Relaxed structures from a DFT study of OH adsorbed on Si-terminated MnP-type RhSi(011) (axes b < a < c)

They can include metastable forms and reference structures, such as a clean host or a free molecule. Learned potentials proposed many of the starting structures, and made any amorphous part.

A slab (HORh48Si48), relaxed in rev-vdW-DF2 with the first 48 atoms held:
98
Lattice="13.2151 0 0 -5.5688 11.9845 0 0 0 22.5" pbc="T T F"
Si 12.645 1.027 6
Si 5.431 1.414 6
Si 7.949 4.023 6
Si 0.735 4.41 6
Si 3.253 7.019 6
Si 9.255 7.406 6
Si -1.443 10.016 6
Si 4.559 10.403 6
Rh 10.353 0.718 6.726
Rh 1.421 2.201 6.726
Rh 5.657 3.714 6.726
Rh 9.94 5.197 6.726
Rh 0.961 6.71 6.726
Rh 5.244 8.194 6.726
Rh -3.735 9.707 6.726
Rh 0.548 11.19 6.726
Rh 3.475 0.243 6.992
Rh 7.711 1.756 6.992
Rh -1.221 3.239 6.992
Rh 3.015 4.752 6.992
Rh 7.298 6.235 6.992
Rh -1.681 7.748 6.992
Rh 2.602 9.231 6.992
Rh 6.838 10.744 6.992
Si 3.701 2.543 7.718
Si 9.702 2.93 7.718
Si -0.995 5.539 7.718
Si 5.006 5.926 7.718
Si 7.524 8.535 7.718
Si 0.31 8.922 7.718
Si 2.828 11.531 7.718
Si -4.386 11.918 7.718
Si 0.161 2.173 8.795
Si 6.162 2.559 8.795
Si 8.68 5.169 8.795
Si 1.466 5.556 8.795
Si 3.984 8.165 8.795
Si -3.23 8.552 8.795
Si -0.712 11.161 8.795
Si 5.289 11.548 8.795
Rh 6.848 0.35 9.521
Rh 11.084 1.863 9.521
Rh 2.152 3.346 9.521
Rh 6.388 4.859 9.521
Rh -2.544 6.343 9.521
Rh 1.692 7.856 9.521
Rh 5.975 9.339 9.521
Rh -3.004 10.852 9.521
Rh 4.224 1.394 9.727
Rh 8.438 2.924 9.729
Rh -0.471 4.391 9.731
Rh 3.74 5.915 9.723
Rh 8.049 7.387 9.713
Rh -0.952 8.912 9.73
Rh 3.352 10.383 9.73
Rh 7.569 11.907 9.732
Si 9.124 0.712 10.476
Si 1.929 1.086 10.487
Si 4.435 3.714 10.486
Si 10.446 4.08 10.476
Si -0.269 6.701 10.479
Si 5.755 7.07 10.467
Si 8.251 9.692 10.485
Si 1.056 10.071 10.479
Si 5.612 0.463 11.662
Si 11.714 0.793 11.666
Si 0.932 3.466 11.669
Si 6.964 3.819 11.706
Si 9.435 6.465 11.658
Si 2.315 6.778 11.662
Si 4.749 9.447 11.673
Si -2.383 9.787 11.666
Rh 7.71 1.586 12.247
Rh 3.032 4.571 12.244
Rh 7.141 6.173 12.208
Rh 3.312 0.171 12.264
Rh -1.379 3.168 12.252
Rh -1.679 7.576 12.26
Rh 2.444 9.156 12.252
Rh 6.837 10.563 12.262
Rh 0.721 1.178 12.507
Rh 5.018 2.633 12.468
Rh 9.229 4.165 12.488
Rh 0.32 5.639 12.498
Rh 4.536 7.138 12.462
Rh 8.841 8.639 12.508
Rh -0.153 10.159 12.502
Rh 4.144 11.631 12.493
Si 9.935 1.957 13.028
Si -1.99 5.341 13.034
Si 0.549 7.945 13.039
Si -4.154 10.943 13.047
Si 1.844 11.339 13.034
Si 2.728 2.36 13.058
Si 6.531 8.304 13.053
Si 5.244 4.957 13.295
O 5.471 4.938 14.942
H 5.108 4.172 15.419

A slab (HORh48Si48), relaxed in rev-vdW-DF2 with the first 48 atoms held:
98
Lattice="13.2151 0 0 -5.5688 11.9845 0 0 0 22.5" pbc="T T F"
Si 12.645 1.027 6
Si 5.431 1.414 6
Si 7.949 4.023 6
Si 0.735 4.41 6
Si 3.253 7.019 6
Si 9.255 7.406 6
Si -1.443 10.016 6
Si 4.559 10.403 6
Rh 10.353 0.718 6.726
Rh 1.421 2.201 6.726
Rh 5.657 3.714 6.726
Rh 9.94 5.197 6.726
Rh 0.961 6.71 6.726
Rh 5.244 8.194 6.726
Rh -3.735 9.707 6.726
Rh 0.548 11.19 6.726
Rh 3.475 0.243 6.992
Rh 7.711 1.756 6.992
Rh -1.221 3.239 6.992
Rh 3.015 4.752 6.992
Rh 7.298 6.235 6.992
Rh -1.681 7.748 6.992
Rh 2.602 9.231 6.992
Rh 6.838 10.744 6.992
Si 3.701 2.543 7.718
Si 9.702 2.93 7.718
Si -0.995 5.539 7.718
Si 5.006 5.926 7.718
Si 7.524 8.535 7.718
Si 0.31 8.922 7.718
Si 2.828 11.531 7.718
Si -4.386 11.918 7.718
Si 0.161 2.173 8.795
Si 6.162 2.559 8.795
Si 8.68 5.169 8.795
Si 1.466 5.556 8.795
Si 3.984 8.165 8.795
Si -3.23 8.552 8.795
Si -0.712 11.161 8.795
Si 5.289 11.548 8.795
Rh 6.848 0.35 9.521
Rh 11.084 1.863 9.521
Rh 2.152 3.346 9.521
Rh 6.388 4.859 9.521
Rh -2.544 6.343 9.521
Rh 1.692 7.856 9.521
Rh 5.975 9.339 9.521
Rh -3.004 10.852 9.521
Rh 4.224 1.395 9.73
Rh 8.442 2.919 9.731
Rh -0.473 4.389 9.727
Rh 3.743 5.921 9.728
Rh 8.047 7.387 9.73
Rh -0.955 8.912 9.723
Rh 3.353 10.383 9.714
Rh 7.567 11.909 9.73
Si 9.124 0.704 10.485
Si 1.929 1.082 10.481
Si 4.429 3.708 10.475
Si 10.448 4.082 10.489
Si -0.261 6.71 10.483
Si 5.75 7.076 10.477
Si 8.25 9.697 10.48
Si 1.06 10.065 10.469
Si 5.621 0.459 11.673
Si 11.705 0.801 11.667
Si 0.916 3.458 11.661
Si 7.019 3.791 11.666
Si 9.45 6.462 11.668
Si 2.267 6.816 11.708
Si 4.739 9.461 11.659
Si -2.381 9.775 11.662
Rh 3.014 4.583 12.244
Rh -1.663 7.566 12.24
Rh 2.446 9.168 12.216
Rh 3.316 0.17 12.255
Rh 7.71 1.576 12.261
Rh -1.386 3.167 12.265
Rh 7.14 6.166 12.252
Rh 6.84 10.573 12.261
Rh 0.72 1.171 12.503
Rh 5.017 2.644 12.493
Rh 9.24 4.177 12.51
Rh 0.32 5.628 12.46
Rh 4.532 7.162 12.49
Rh 8.839 8.636 12.498
Rh -0.162 10.135 12.462
Rh 4.146 11.636 12.507
Si 9.934 1.956 13.048
Si 2.717 2.353 13.035
Si 5.239 4.954 13.027
Si 6.53 8.339 13.035
Si -4.147 10.941 13.04
Si 1.834 11.304 13.048
Si -1.967 5.359 13.061
Si 0.539 7.947 13.293
O 0.703 7.803 14.942
H 1.313 8.436 15.357

A slab (HORh48Si48), relaxed in rev-vdW-DF2 with the first 48 atoms held:
98
Lattice="13.2151 0 0 -5.5688 11.9845 0 0 0 22.5" pbc="T T F"
Si 12.645 1.027 6
Si 5.431 1.414 6
Si 7.949 4.023 6
Si 0.735 4.41 6
Si 3.253 7.019 6
Si 9.255 7.406 6
Si -1.443 10.016 6
Si 4.559 10.403 6
Rh 10.353 0.718 6.726
Rh 1.421 2.201 6.726
Rh 5.657 3.714 6.726
Rh 9.94 5.197 6.726
Rh 0.961 6.71 6.726
Rh 5.244 8.194 6.726
Rh -3.735 9.707 6.726
Rh 0.548 11.19 6.726
Rh 3.475 0.243 6.992
Rh 7.711 1.756 6.992
Rh -1.221 3.239 6.992
Rh 3.015 4.752 6.992
Rh 7.298 6.235 6.992
Rh -1.681 7.748 6.992
Rh 2.602 9.231 6.992
Rh 6.838 10.744 6.992
Si 3.701 2.543 7.718
Si 9.702 2.93 7.718
Si -0.995 5.539 7.718
Si 5.006 5.926 7.718
Si 7.524 8.535 7.718
Si 0.31 8.922 7.718
Si 2.828 11.531 7.718
Si -4.386 11.918 7.718
Si 0.161 2.173 8.795
Si 6.162 2.559 8.795
Si 8.68 5.169 8.795
Si 1.466 5.556 8.795
Si 3.984 8.165 8.795
Si -3.23 8.552 8.795
Si -0.712 11.161 8.795
Si 5.289 11.548 8.795
Rh 6.848 0.35 9.521
Rh 11.084 1.863 9.521
Rh 2.152 3.346 9.521
Rh 6.388 4.859 9.521
Rh -2.544 6.343 9.521
Rh 1.692 7.856 9.521
Rh 5.975 9.339 9.521
Rh -3.004 10.852 9.521
Rh 4.222 1.395 9.731
Rh 8.44 2.921 9.73
Rh -0.472 4.391 9.73
Rh 3.743 5.915 9.727
Rh 8.048 7.383 9.723
Rh -0.952 8.913 9.73
Rh 3.356 10.383 9.728
Rh 7.567 11.909 9.714
Si 9.127 0.706 10.477
Si 1.926 1.081 10.484
Si 4.431 3.704 10.488
Si 10.45 4.078 10.479
Si -0.268 6.699 10.48
Si 5.758 7.085 10.483
Si 8.245 9.696 10.469
Si 1.06 10.073 10.475
Si 5.613 0.472 11.666
Si 11.715 0.794 11.659
Si 0.926 3.461 11.666
Si 7.01 3.803 11.669
Si 9.432 6.454 11.661
Si 2.313 6.782 11.661
Si 4.789 9.423 11.708
Si -2.388 9.785 11.673
Rh 7.126 6.175 12.241
Rh 2.449 9.159 12.243
Rh 6.847 10.575 12.217
Rh 3.313 0.166 12.261
Rh 7.715 1.583 12.252
Rh -1.377 3.167 12.26
Rh 3.02 4.572 12.264
Rh -1.68 7.572 12.254
Rh 0.723 1.173 12.507
Rh 5.026 2.65 12.51
Rh 9.239 4.165 12.498
Rh 0.322 5.64 12.502
Rh 4.532 7.156 12.46
Rh 8.824 8.618 12.463
Rh -0.153 10.158 12.493
Rh 4.149 11.623 12.491
Si 9.943 1.945 13.035
Si 2.72 2.343 13.048
Si -1.982 5.343 13.04
Si 0.552 7.949 13.035
Si -4.173 10.922 13.047
Si 1.848 11.333 13.028
Si 5.252 4.969 13.061
Si 6.543 8.332 13.293
O 6.348 8.417 14.943
H 6.654 9.241 15.36
